Relaxed structures from a DFT study of the gas-phase ligand exchange MoO2Br2 + SiH2I2 → MoO2BrI + SiH2BrI

They can include metastable forms and fragments. Learned potentials proposed many of the starting structures.

A free molecule (1 Br, 2 H, 1 I and 1 Si atoms, singlet), relaxed in ωB97X-D3(BJ):
5
pbc="F F F"
Br 1.446 1.241 -0.935
Si -0.118 -0.087 -0.135
H -1.434 0.448 -0.534
H 0.107 -1.446 -0.663
I 0 -0.155 2.268
